Relaxed structures from a DFT study of interstitial H at the inversion domain boundary of the type IDB* on (10-10) in GaN (P63mc)

They can include metastable forms and reference structures, such as a clean host or a free molecule. Learned potentials proposed many of the starting structures, and made any amorphous part.

A guest at one site (Ga144HN144, charge +1), relaxed in r2SCAN:
289
Lattice="9.551 0 0 0 10.3685 0 0 0 33.1744" pbc="T T T"
N 3.209 8.383 0.85
N 9.527 8.383 0.85
Ga 3.206 10.33 0.847
Ga 9.531 10.33 0.847
N 0.007 3.185 0.874
N 3.179 3.185 0.874
N 6.368 3.193 0.874
Ga 3.193 5.139 0.862
Ga 6.368 5.144 0.862
Ga 9.544 5.139 0.862
N 6.368 8.375 0.867
Ga 6.368 10.33 0.858
Ga 1.593 2.478 1.72
Ga 1.593 7.815 1.695
N 1.593 0.538 1.781
N 4.78 0.602 1.79
N 7.957 0.602 1.79
Ga 4.779 2.552 1.784
Ga 7.958 2.552 1.784
N 1.593 5.83 1.754
N 4.774 5.778 1.795
N 7.963 5.778 1.795
Ga 4.784 7.731 1.779
Ga 7.953 7.731 1.779
N 1.593 2.921 3.628
N 4.769 3.187 3.634
N 7.968 3.187 3.634
H 1.593 3.929 3.618
Ga 4.78 5.141 3.628
Ga 7.957 5.142 3.628
Ga 1.593 5.841 3.633
N 1.593 8.288 3.631
N 4.8 8.385 3.617
N 7.936 8.385 3.617
Ga 1.593 10.303 3.632
Ga 4.797 10.334 3.622
Ga 7.94 10.334 3.622
N 3.192 0.541 4.558
N 9.545 0.541 4.558
N 6.368 0.609 4.555
Ga 3.238 2.478 4.58
Ga 9.498 2.478 4.58
Ga 6.368 2.557 4.553
N 3.22 5.833 4.574
N 6.368 5.776 4.551
N 9.517 5.833 4.574
Ga 6.368 7.725 4.552
Ga 3.26 7.816 4.595
Ga 9.477 7.816 4.595
N 0 3.199 6.378
N 3.186 3.199 6.378
N 6.368 3.206 6.387
Ga 0.002 5.144 6.418
Ga 3.184 5.144 6.418
Ga 6.368 5.149 6.411
N 3.19 8.396 6.42
N 6.368 8.387 6.385
N 9.547 8.396 6.42
Ga 3.189 10.335 6.435
Ga 6.368 10.336 6.409
Ga 9.548 10.335 6.435
N 1.593 0.6 7.288
N 4.781 0.6 7.288
N 7.955 0.6 7.288
Ga 1.593 2.577 7.286
Ga 4.782 2.58 7.293
Ga 7.954 2.58 7.293
N 1.593 5.774 7.283
N 4.776 5.776 7.285
N 7.961 5.776 7.285
Ga 1.593 7.754 7.296
Ga 4.787 7.757 7.301
Ga 7.949 7.757 7.301
Ga 1.593 0.666 9.247
Ga 4.778 0.663 9.245
Ga 7.958 0.663 9.245
N 1.593 2.647 9.221
N 4.776 2.645 9.226
N 7.96 2.645 9.226
Ga 1.593 5.843 9.247
Ga 4.777 5.842 9.246
Ga 7.96 5.842 9.246
N 1.593 7.823 9.226
N 4.779 7.824 9.231
N 7.958 7.824 9.231
N 0.001 0.03 10.118
N 3.185 0.03 10.118
N 6.368 0.03 10.121
Ga 0.001 3.271 10.116
Ga 3.184 3.271 10.116
Ga 6.368 3.271 10.118
N 0.001 5.214 10.12
N 3.184 5.214 10.12
N 6.368 5.213 10.121
Ga 0.001 8.454 10.117
Ga 3.185 8.454 10.117
Ga 6.368 8.455 10.122
Ga 0.001 0.681 11.97
Ga 3.185 0.681 11.97
Ga 6.368 0.681 11.972
N 0.001 2.63 11.952
N 3.184 2.63 11.952
N 6.368 2.63 11.953
Ga 0.001 5.866 11.971
Ga 3.185 5.866 11.971
Ga 6.368 5.866 11.971
N 0.001 7.815 11.953
N 3.185 7.815 11.953
N 6.368 7.815 11.956
N 1.593 0.037 12.87
N 4.776 0.037 12.871
N 7.961 0.037 12.871
Ga 1.593 3.267 12.877
Ga 4.776 3.267 12.877
Ga 7.961 3.267 12.877
N 1.593 5.221 12.871
N 4.776 5.221 12.871
N 7.961 5.221 12.871
Ga 1.593 8.452 12.877
Ga 4.776 8.452 12.878
Ga 7.961 8.452 12.878
Ga 1.593 0.676 14.716
Ga 4.776 0.676 14.717
Ga 7.96 0.676 14.717
N 1.593 2.629 14.708
N 4.776 2.629 14.709
N 7.96 2.629 14.709
Ga 1.593 5.86 14.717
Ga 4.776 5.86 14.717
Ga 7.96 5.86 14.717
N 1.593 7.813 14.709
N 4.776 7.813 14.71
N 7.96 7.813 14.71
N 0.001 0.036 15.626
N 3.184 0.036 15.626
N 6.368 0.036 15.626
Ga 0.001 3.267 15.631
Ga 3.185 3.267 15.631
Ga 6.368 3.267 15.631
N 0.001 5.22 15.627
N 3.185 5.22 15.627
N 6.368 5.22 15.626
Ga 0.001 8.452 15.631
Ga 3.184 8.452 15.631
Ga 6.368 8.452 15.631
Ga 0.001 0.675 17.468
Ga 3.185 0.675 17.468
Ga 6.368 0.675 17.468
N 0.001 2.628 17.464
N 3.185 2.628 17.464
N 6.368 2.628 17.464
Ga 0.001 5.86 17.468
Ga 3.185 5.86 17.468
Ga 6.368 5.86 17.468
N 0.001 7.812 17.464
N 3.185 7.812 17.464
N 6.368 7.812 17.464
N 1.593 0.036 18.382
N 4.776 0.036 18.382
N 7.96 0.036 18.382
Ga 1.593 3.268 18.383
Ga 4.777 3.268 18.382
Ga 7.96 3.268 18.382
N 1.593 5.221 18.382
N 4.777 5.221 18.382
N 7.96 5.221 18.382
Ga 1.593 8.453 18.383
Ga 4.776 8.453 18.382
Ga 7.96 8.453 18.382
Ga 1.593 0.675 20.222
Ga 4.777 0.675 20.222
Ga 7.96 0.675 20.222
N 1.593 2.629 20.22
N 4.777 2.629 20.22
N 7.96 2.629 20.22
Ga 1.593 5.859 20.222
Ga 4.777 5.859 20.222
Ga 7.96 5.859 20.222
N 1.593 7.813 20.22
N 4.777 7.813 20.22
N 7.96 7.813 20.22
N 0.001 0.039 21.137
N 3.185 0.039 21.137
N 6.368 0.039 21.137
Ga 0.001 3.273 21.129
Ga 3.185 3.273 21.129
Ga 6.368 3.273 21.129
N 0.001 5.223 21.138
N 3.185 5.223 21.138
N 6.368 5.223 21.138
Ga 0.001 8.458 21.128
Ga 3.185 8.458 21.128
Ga 6.368 8.458 21.128
Ga 0.001 0.678 22.981
Ga 3.185 0.678 22.981
Ga 6.368 0.678 22.981
N 0.001 2.622 22.971
N 3.185 2.622 22.971
N 6.368 2.623 22.971
Ga 0.001 5.863 22.982
Ga 3.185 5.863 22.982
Ga 6.368 5.863 22.982
N 0.001 7.807 22.97
N 3.185 7.807 22.97
N 6.368 7.807 22.971
N 1.593 0.05 23.864
N 4.776 0.05 23.864
N 7.96 0.05 23.864
Ga 1.593 3.254 23.853
Ga 4.776 3.254 23.853
Ga 7.96 3.254 23.853
N 1.593 5.235 23.865
N 4.776 5.235 23.865
N 7.96 5.235 23.865
Ga 1.593 8.438 23.852
Ga 4.776 8.438 23.851
Ga 7.96 8.438 23.851
N 1.593 3.189 25.804
N 4.776 3.189 25.803
N 7.96 3.189 25.803
Ga 1.593 5.169 25.806
Ga 4.776 5.169 25.806
Ga 7.96 5.169 25.806
N 1.593 8.373 25.802
N 4.776 8.373 25.802
N 7.961 8.373 25.802
Ga 1.593 10.354 25.805
Ga 4.776 10.354 25.804
Ga 7.96 10.354 25.804
N 0.001 0.615 26.697
N 3.185 0.615 26.697
N 6.368 0.615 26.696
Ga 0.001 2.559 26.676
Ga 3.185 2.559 26.676
Ga 6.368 2.559 26.675
N 0.001 5.799 26.699
N 3.185 5.799 26.699
N 6.368 5.799 26.698
Ga 0.001 7.743 26.674
Ga 3.185 7.743 26.674
Ga 6.368 7.743 26.672
N 0.001 3.196 28.532
N 3.185 3.196 28.532
N 6.368 3.197 28.531
Ga 0.001 5.146 28.53
Ga 3.185 5.146 28.53
Ga 6.368 5.146 28.529
N 0.001 8.381 28.53
N 3.185 8.381 28.53
N 6.368 8.381 28.527
Ga 0.001 10.33 28.528
Ga 3.185 10.33 28.528
Ga 6.368 10.33 28.526
N 1.593 0.604 29.449
N 4.777 0.605 29.447
N 7.96 0.605 29.447
Ga 1.593 2.558 29.436
Ga 4.778 2.559 29.436
Ga 7.959 2.559 29.436
Ga 1.593 7.743 29.434
Ga 4.778 7.742 29.431
Ga 7.958 7.742 29.431
N 1.593 5.789 29.451
N 4.777 5.789 29.45
N 7.96 5.789 29.45
N 1.593 3.194 31.287
N 4.779 3.195 31.288
N 7.957 3.195 31.288
Ga 1.593 5.145 31.278
Ga 4.779 5.146 31.278
Ga 7.958 5.146 31.278
N 1.593 8.377 31.288
N 4.78 8.379 31.281
N 7.957 8.379 31.281
Ga 1.593 10.331 31.276
Ga 4.779 10.332 31.273
Ga 7.958 10.332 31.273
N -0.001 0.605 32.2
N 3.186 0.605 32.2
N 6.368 0.601 32.205
Ga 3.188 2.557 32.186
Ga 6.368 2.554 32.198
Ga 9.549 2.557 32.186
N 0.001 5.781 32.21
N 3.185 5.781 32.21
N 6.368 5.786 32.21
Ga 3.192 7.733 32.178
Ga 6.368 7.739 32.192
Ga 9.545 7.733 32.178

A guest at one site (Ga144HN144, charge +1), relaxed in r2SCAN:
289
Lattice="9.551 0 0 0 10.3685 0 0 0 33.1744" pbc="T T T"
Ga 0.001 5.141 0.849
Ga 3.195 5.142 0.844
Ga 6.358 5.142 0.844
N 0.001 3.188 0.874
N 3.183 3.189 0.871
N 6.369 3.189 0.871
N 0 8.381 0.865
N 3.189 8.381 0.866
N 6.363 8.381 0.866
Ga 0.001 10.331 0.86
Ga 3.19 10.333 0.855
Ga 6.362 10.333 0.855
N 1.593 0.593 1.799
N 4.776 0.6 1.79
N 7.959 0.593 1.799
Ga 1.591 2.546 1.774
Ga 7.961 2.546 1.774
Ga 4.776 2.551 1.78
N 1.597 5.793 1.757
N 4.776 5.781 1.792
N 7.955 5.793 1.757
Ga 1.596 7.739 1.756
Ga 4.776 7.738 1.781
Ga 7.956 7.739 1.756
N 1.629 3.24 3.607
N 4.776 3.183 3.631
N 7.923 3.24 3.607
Ga 4.776 5.136 3.624
Ga 1.671 5.227 3.58
Ga 7.881 5.227 3.58
N 1.598 8.316 3.625
N 7.954 8.316 3.625
N 4.776 8.384 3.626
Ga 1.642 10.261 3.6
Ga 4.776 10.336 3.624
Ga 7.91 10.261 3.6
N 3.177 0.592 4.548
N 6.375 0.592 4.548
Ga 3.188 2.542 4.548
Ga 6.364 2.542 4.548
Ga 0.001 3.268 4.542
Ga 0.001 7.7 4.547
N 0.001 0.33 4.559
H 0 1.339 4.58
N 0.001 5.684 4.553
N 3.209 5.792 4.565
N 6.343 5.792 4.565
Ga 3.204 7.736 4.555
Ga 6.348 7.736 4.555
N 0.001 3.244 6.426
N 3.181 3.196 6.38
N 6.371 3.196 6.38
Ga 3.193 5.14 6.412
Ga 6.36 5.14 6.412
N 0.001 8.321 6.397
N 3.188 8.388 6.388
N 6.365 8.388 6.388
Ga 3.187 10.33 6.407
Ga 6.366 10.33 6.406
Ga 0.001 5.217 6.506
Ga 0.001 10.254 6.473
N 1.587 0.583 7.282
N 4.776 0.594 7.28
N 7.965 0.583 7.282
Ga 1.601 2.563 7.281
Ga 4.776 2.572 7.282
Ga 7.952 2.563 7.281
N 1.619 5.781 7.307
N 4.776 5.773 7.29
N 7.933 5.781 7.307
Ga 1.614 7.755 7.3
Ga 4.776 7.758 7.29
Ga 7.939 7.755 7.3
Ga 1.594 0.662 9.247
Ga 4.776 0.663 9.239
Ga 7.958 0.662 9.247
N 1.593 2.641 9.215
N 4.776 2.644 9.217
N 7.96 2.641 9.215
Ga 4.776 5.845 9.246
N 1.594 7.831 9.232
N 4.776 7.825 9.225
N 7.958 7.831 9.232
Ga 1.6 5.852 9.265
Ga 7.952 5.852 9.265
N 0.001 0.032 10.118
N 3.186 0.032 10.118
N 6.366 0.032 10.118
Ga 0.001 3.269 10.11
Ga 3.185 3.269 10.112
Ga 6.367 3.269 10.112
N 0.001 5.214 10.12
N 3.188 5.213 10.127
N 6.364 5.213 10.127
Ga 0.001 8.457 10.121
Ga 3.188 8.457 10.121
Ga 6.364 8.457 10.121
N 0.001 2.632 11.947
N 3.184 2.631 11.949
N 6.368 2.631 11.949
Ga 0.001 0.683 11.971
Ga 3.185 0.682 11.971
Ga 6.367 0.682 11.971
Ga 0.001 5.865 11.975
Ga 3.187 5.866 11.977
Ga 6.366 5.866 11.977
N 0.001 7.815 11.955
N 3.186 7.815 11.955
N 6.367 7.815 11.955
N 1.593 0.037 12.87
N 4.776 0.037 12.871
N 7.96 0.037 12.87
Ga 1.593 3.267 12.875
Ga 4.776 3.267 12.876
Ga 7.96 3.267 12.875
N 1.593 5.221 12.873
N 4.776 5.22 12.876
N 7.96 5.221 12.873
Ga 1.593 8.452 12.879
Ga 4.776 8.452 12.881
Ga 7.96 8.452 12.879
Ga 1.593 0.676 14.717
Ga 4.776 0.676 14.718
Ga 7.96 0.676 14.717
N 1.593 2.629 14.707
N 4.776 2.628 14.707
N 7.96 2.629 14.707
Ga 1.593 5.86 14.719
Ga 4.776 5.86 14.721
Ga 7.96 5.86 14.719
N 1.593 7.813 14.71
N 4.776 7.813 14.711
N 7.96 7.813 14.71
N 0.001 0.036 15.626
N 3.184 0.036 15.626
N 6.369 0.036 15.626
Ga 0.001 3.267 15.631
Ga 3.185 3.267 15.631
Ga 6.369 3.267 15.631
N 0.001 5.22 15.627
N 3.184 5.22 15.628
N 6.369 5.22 15.628
Ga 0.001 8.452 15.633
Ga 3.184 8.452 15.633
Ga 6.369 8.452 15.633
Ga 0.001 0.675 17.469
Ga 3.185 0.675 17.469
Ga 6.368 0.675 17.469
N 0.001 2.628 17.463
N 3.185 2.628 17.464
N 6.368 2.628 17.464
Ga 0.001 5.859 17.47
Ga 3.184 5.859 17.47
Ga 6.369 5.859 17.47
N 0.001 7.812 17.465
N 3.185 7.812 17.465
N 6.369 7.812 17.465
N 1.593 0.036 18.382
N 4.777 0.036 18.382
N 7.96 0.036 18.382
Ga 1.593 3.268 18.383
Ga 4.777 3.268 18.383
Ga 7.96 3.268 18.383
N 1.593 5.22 18.383
N 4.777 5.22 18.382
N 7.96 5.22 18.383
Ga 1.593 8.452 18.384
Ga 4.777 8.452 18.384
Ga 7.96 8.452 18.384
Ga 1.593 0.674 20.223
Ga 4.777 0.674 20.223
Ga 7.96 0.674 20.223
N 1.593 2.628 20.219
N 4.777 2.628 20.219
N 7.96 2.628 20.219
Ga 1.593 5.859 20.223
Ga 4.777 5.859 20.223
Ga 7.96 5.859 20.223
N 1.593 7.813 20.22
N 4.777 7.813 20.22
N 7.96 7.813 20.22
N 0.001 0.038 21.138
N 3.185 0.038 21.138
N 6.368 0.038 21.138
Ga 0.001 3.273 21.129
Ga 3.185 3.273 21.129
Ga 6.368 3.273 21.129
N 0.001 5.222 21.138
N 3.185 5.222 21.138
N 6.368 5.222 21.138
Ga 0.001 8.457 21.13
Ga 3.185 8.457 21.13
Ga 6.368 8.457 21.13
Ga 0.001 0.678 22.983
Ga 3.185 0.678 22.983
Ga 6.368 0.678 22.983
N 0.001 2.622 22.971
N 3.185 2.622 22.971
N 6.368 2.622 22.971
Ga 0.001 5.862 22.983
Ga 3.185 5.862 22.983
Ga 6.368 5.862 22.983
N 0.001 7.806 22.971
N 3.185 7.806 22.971
N 6.368 7.806 22.971
N 1.593 0.05 23.865
N 4.776 0.05 23.865
N 7.96 0.05 23.865
Ga 1.593 3.253 23.853
Ga 4.776 3.253 23.854
Ga 7.96 3.253 23.853
N 1.593 5.234 23.864
N 4.776 5.234 23.864
N 7.96 5.234 23.864
Ga 1.593 8.437 23.854
Ga 4.776 8.437 23.854
Ga 7.96 8.437 23.854
N 1.593 3.188 25.803
N 4.776 3.188 25.804
N 7.96 3.188 25.803
Ga 1.592 5.169 25.805
Ga 4.776 5.169 25.805
Ga 7.96 5.169 25.805
N 1.592 8.373 25.803
N 4.776 8.373 25.803
N 7.96 8.373 25.803
Ga 1.593 10.354 25.806
Ga 4.776 10.354 25.806
Ga 7.96 10.354 25.806
N 0.001 0.615 26.698
N 3.184 0.615 26.698
N 6.368 0.615 26.698
Ga 0.001 2.559 26.677
Ga 3.184 2.559 26.677
Ga 6.368 2.559 26.677
N 0.001 5.799 26.697
N 3.184 5.8 26.696
N 6.368 5.8 26.696
Ga 0.001 7.744 26.677
Ga 3.184 7.744 26.676
Ga 6.368 7.744 26.676
N 0.001 3.197 28.532
N 3.184 3.197 28.532
N 6.368 3.197 28.532
Ga 0.001 5.146 28.529
Ga 3.184 5.146 28.528
Ga 6.369 5.146 28.528
N 0.001 8.381 28.531
N 3.184 8.382 28.53
N 6.368 8.382 28.53
Ga 0.001 10.331 28.531
Ga 3.184 10.331 28.53
Ga 6.368 10.331 28.53
N 4.776 0.606 29.449
Ga 1.592 2.559 29.438
Ga 4.776 2.559 29.437
Ga 7.96 2.559 29.438
N 1.593 5.79 29.447
N 4.776 5.79 29.444
N 7.96 5.79 29.447
Ga 1.593 7.744 29.436
Ga 4.776 7.744 29.435
Ga 7.96 7.744 29.436
N 1.592 0.605 29.45
N 7.96 0.605 29.45
N 1.592 3.196 31.289
N 4.776 3.196 31.288
N 7.96 3.196 31.289
Ga 1.593 5.148 31.274
Ga 4.776 5.148 31.269
Ga 7.959 5.148 31.274
N 1.593 8.38 31.287
N 4.776 8.381 31.284
N 7.959 8.38 31.287
Ga 1.592 10.332 31.278
Ga 4.776 10.333 31.276
Ga 7.96 10.332 31.278
N 0.001 0.603 32.209
N 3.184 0.603 32.205
N 6.368 0.603 32.205
Ga 0.001 2.555 32.192
Ga 3.185 2.555 32.193
Ga 6.367 2.555 32.193
N 0.001 5.786 32.202
N 3.187 5.787 32.198
N 6.365 5.787 32.198
Ga 0.001 7.74 32.189
Ga 3.187 7.741 32.19
Ga 6.366 7.741 32.19

A guest at one site (Ga144HN144, charge +1), relaxed in r2SCAN:
289
Lattice="9.551 0 0 0 10.3685 0 0 0 33.1744" pbc="T T T"
Ga 0.005 10.313 0.836
Ga 3.239 10.319 0.794
N 0.005 3.178 0.868
N 3.192 3.178 0.869
N 6.375 3.185 0.869
Ga 0.001 5.131 0.855
Ga 3.2 5.13 0.856
Ga 6.375 5.14 0.86
N 0.013 8.365 0.863
N 3.197 8.368 0.864
N 6.381 8.373 0.871
Ga 6.39 10.324 0.857
N 1.621 0.597 1.725
Ga 1.6 7.682 1.737
N 4.793 0.589 1.788
N 7.989 0.597 1.796
Ga 4.785 2.548 1.781
Ga 1.596 2.563 1.782
Ga 7.965 2.556 1.782
N 1.6 5.751 1.782
N 4.783 5.775 1.791
N 7.968 5.782 1.786
Ga 4.791 7.726 1.78
Ga 7.971 7.729 1.776
Ga 1.907 10.156 3.377
N 1.57 3.178 3.635
N 4.769 3.178 3.628
N 7.934 3.216 3.619
Ga 1.593 5.145 3.629
Ga 4.783 5.136 3.627
Ga 7.952 5.17 3.625
N 1.618 8.319 3.604
N 4.785 8.375 3.627
N 7.978 8.378 3.628
Ga 4.839 10.326 3.627
Ga 7.972 10.314 3.61
N 3.189 0.585 4.533
Ga 3.174 2.558 4.539
Ga 6.376 7.733 4.549
N 6.408 0.601 4.556
Ga 6.361 2.558 4.551
Ga 9.5 2.671 4.573
N 0.004 5.787 4.554
N 3.189 5.76 4.55
N 6.365 5.788 4.551
Ga 0.004 7.736 4.553
Ga 3.217 7.693 4.559
H 0.925 0.647 4.716
N 9.456 0.695 4.697
N 3.167 3.191 6.378
N 6.355 3.203 6.386
N 9.53 3.232 6.416
Ga 3.177 5.139 6.41
Ga 6.357 5.15 6.406
Ga 9.542 5.173 6.424
N 3.175 8.379 6.377
N 6.359 8.39 6.382
N 9.541 8.387 6.391
Ga 3.165 10.317 6.413
Ga 6.347 10.331 6.418
Ga 9.483 10.309 6.549
N 1.572 0.595 7.282
N 4.75 0.594 7.274
N 7.903 0.603 7.337
Ga 1.576 2.585 7.288
Ga 4.761 2.577 7.281
Ga 7.937 2.59 7.306
N 1.591 5.781 7.286
N 4.766 5.775 7.282
N 7.943 5.782 7.289
Ga 1.589 7.755 7.287
Ga 4.769 7.756 7.283
Ga 7.939 7.751 7.288
Ga 4.761 0.666 9.239
N 1.581 2.648 9.222
N 4.765 2.645 9.217
N 7.947 2.656 9.239
Ga 4.765 5.849 9.24
Ga 7.948 5.85 9.247
Ga 1.584 5.851 9.244
N 1.582 7.834 9.22
N 4.765 7.831 9.218
N 7.948 7.833 9.223
Ga 1.583 0.672 9.252
Ga 7.931 0.68 9.282
N 3.172 0.034 10.118
N 6.342 0.033 10.132
N 9.539 0.037 10.12
Ga 3.175 3.275 10.113
Ga 6.35 3.279 10.12
Ga 9.543 3.28 10.119
N 3.175 5.218 10.118
N 6.355 5.221 10.12
N 9.543 5.222 10.119
Ga 3.174 8.458 10.112
Ga 6.355 8.458 10.115
Ga 9.54 8.46 10.114
N 3.175 2.635 11.95
N 3.175 7.819 11.949
Ga 3.175 0.685 11.971
Ga 6.351 0.686 11.979
Ga 9.543 0.686 11.974
N 6.356 2.635 11.955
N 9.543 2.635 11.953
Ga 3.176 5.87 11.969
Ga 6.358 5.871 11.971
Ga 9.543 5.871 11.97
N 6.358 7.819 11.952
N 9.543 7.821 11.95
N 1.583 0.04 12.871
N 4.762 0.04 12.876
N 7.949 0.041 12.87
Ga 1.584 3.272 12.877
Ga 4.765 3.272 12.878
Ga 7.95 3.272 12.876
N 1.584 5.225 12.87
N 4.766 5.225 12.871
N 7.951 5.225 12.869
Ga 1.584 8.455 12.875
Ga 4.766 8.455 12.876
Ga 7.95 8.456 12.875
Ga 1.586 0.679 14.717
Ga 4.767 0.679 14.72
Ga 7.952 0.679 14.717
N 1.586 2.632 14.708
N 4.769 2.632 14.709
N 7.953 2.632 14.708
Ga 1.586 5.863 14.716
Ga 4.769 5.863 14.717
Ga 7.953 5.863 14.716
N 1.586 7.816 14.707
N 4.769 7.816 14.708
N 7.953 7.816 14.707
N 3.176 0.038 15.628
N 6.361 0.038 15.626
N 9.545 0.038 15.625
Ga 3.177 3.27 15.631
Ga 6.361 3.27 15.63
Ga 9.545 3.27 15.63
N 3.177 5.223 15.626
N 6.361 5.223 15.625
N 9.545 5.223 15.625
Ga 3.177 8.454 15.63
Ga 6.361 8.454 15.63
Ga 9.545 8.454 15.629
Ga 3.179 0.677 17.469
Ga 6.364 0.677 17.468
Ga 9.547 0.677 17.467
N 3.18 2.63 17.464
N 6.364 2.63 17.463
N 9.548 2.63 17.463
Ga 3.18 5.861 17.468
Ga 6.364 5.861 17.467
Ga 9.547 5.861 17.467
N 3.18 7.814 17.463
N 6.364 7.814 17.463
N 9.548 7.814 17.462
N 1.588 0.037 18.381
N 4.772 0.037 18.381
N 7.956 0.037 18.38
Ga 1.588 3.269 18.382
Ga 4.772 3.269 18.382
Ga 7.956 3.269 18.381
N 1.588 5.222 18.381
N 4.772 5.222 18.381
N 7.956 5.222 18.38
Ga 1.588 8.453 18.381
Ga 4.772 8.453 18.381
Ga 7.956 8.453 18.381
Ga 1.591 0.675 20.221
Ga 4.774 0.675 20.221
Ga 7.958 0.675 20.221
N 1.591 2.629 20.218
N 4.775 2.629 20.218
N 7.959 2.629 20.218
Ga 1.591 5.859 20.221
Ga 4.774 5.859 20.221
Ga 7.958 5.859 20.221
N 1.591 7.813 20.218
N 4.775 7.813 20.218
N 7.959 7.813 20.218
N -0.001 0.038 21.136
N 3.183 0.038 21.136
N 6.367 0.038 21.135
Ga 0 3.273 21.127
Ga 3.183 3.273 21.127
Ga 6.367 3.273 21.127
N -0.001 5.222 21.136
N 3.183 5.222 21.136
N 6.367 5.222 21.136
Ga 0 8.457 21.127
Ga 3.183 8.457 21.127
Ga 6.367 8.457 21.127
Ga 0.002 0.677 22.98
Ga 3.185 0.677 22.98
Ga 6.369 0.677 22.98
N 0.002 2.621 22.969
N 3.186 2.621 22.969
N 6.369 2.621 22.969
Ga 0.002 5.861 22.98
Ga 3.185 5.861 22.98
Ga 6.369 5.861 22.98
N 0.002 7.805 22.968
N 3.186 7.805 22.969
N 6.369 7.805 22.968
Ga 4.778 8.436 23.85
Ga 7.962 8.435 23.85
N 1.594 0.048 23.862
N 4.777 0.048 23.862
N 7.961 0.048 23.861
Ga 1.594 3.252 23.851
Ga 4.778 3.252 23.851
Ga 7.962 3.252 23.85
N 1.594 5.233 23.863
N 4.777 5.233 23.863
N 7.961 5.233 23.863
Ga 1.594 8.436 23.85
N 1.597 3.186 25.801
N 4.781 3.186 25.801
N 7.965 3.186 25.801
Ga 1.597 5.166 25.804
Ga 4.78 5.166 25.804
Ga 7.964 5.166 25.803
N 1.598 8.37 25.801
N 4.781 8.37 25.8
N 7.965 8.37 25.8
Ga 1.597 10.351 25.802
Ga 4.781 10.351 25.801
Ga 7.965 10.351 25.801
N 0.005 0.612 26.693
N 3.19 0.612 26.694
N 6.374 0.612 26.691
Ga 0.006 2.556 26.673
Ga 3.19 2.556 26.673
Ga 6.373 2.556 26.673
N 0.005 5.796 26.696
N 3.189 5.796 26.696
N 6.373 5.796 26.695
Ga 0.006 7.74 26.673
Ga 3.19 7.74 26.673
Ga 6.374 7.74 26.672
N 0.007 3.192 28.529
N 3.192 3.192 28.529
N 6.376 3.193 28.528
Ga 0.007 5.141 28.528
Ga 3.191 5.141 28.528
Ga 6.375 5.142 28.527
N 0.008 8.376 28.529
N 3.193 8.376 28.529
N 6.376 8.376 28.527
Ga 0.008 10.325 28.524
Ga 3.193 10.325 28.524
Ga 6.378 10.325 28.52
N 1.6 0.6 29.441
N 4.788 0.601 29.438
N 7.967 0.6 29.444
Ga 1.599 2.554 29.433
Ga 4.785 2.555 29.433
Ga 7.967 2.554 29.434
N 1.599 5.783 29.448
N 4.783 5.784 29.447
N 7.966 5.784 29.448
Ga 1.6 7.737 29.432
Ga 4.785 7.737 29.432
Ga 7.967 7.737 29.433
N 1.6 3.188 31.285
N 4.787 3.19 31.285
N 7.968 3.188 31.285
Ga 1.6 5.14 31.275
Ga 4.787 5.142 31.275
Ga 7.966 5.141 31.275
N 1.603 8.371 31.284
N 4.789 8.373 31.284
N 7.968 8.373 31.284
Ga 1.601 10.323 31.264
Ga 4.799 10.325 31.259
Ga 7.969 10.325 31.269
N 0.012 0.594 32.196
N 3.203 0.6 32.172
N 6.382 0.596 32.206
Ga 0.008 2.548 32.19
Ga 3.194 2.555 32.187
Ga 6.377 2.551 32.194
N 0.008 5.777 32.204
N 3.193 5.776 32.204
N 6.376 5.78 32.206
Ga 0.008 7.728 32.184
Ga 3.198 7.727 32.183
Ga 6.379 7.732 32.194
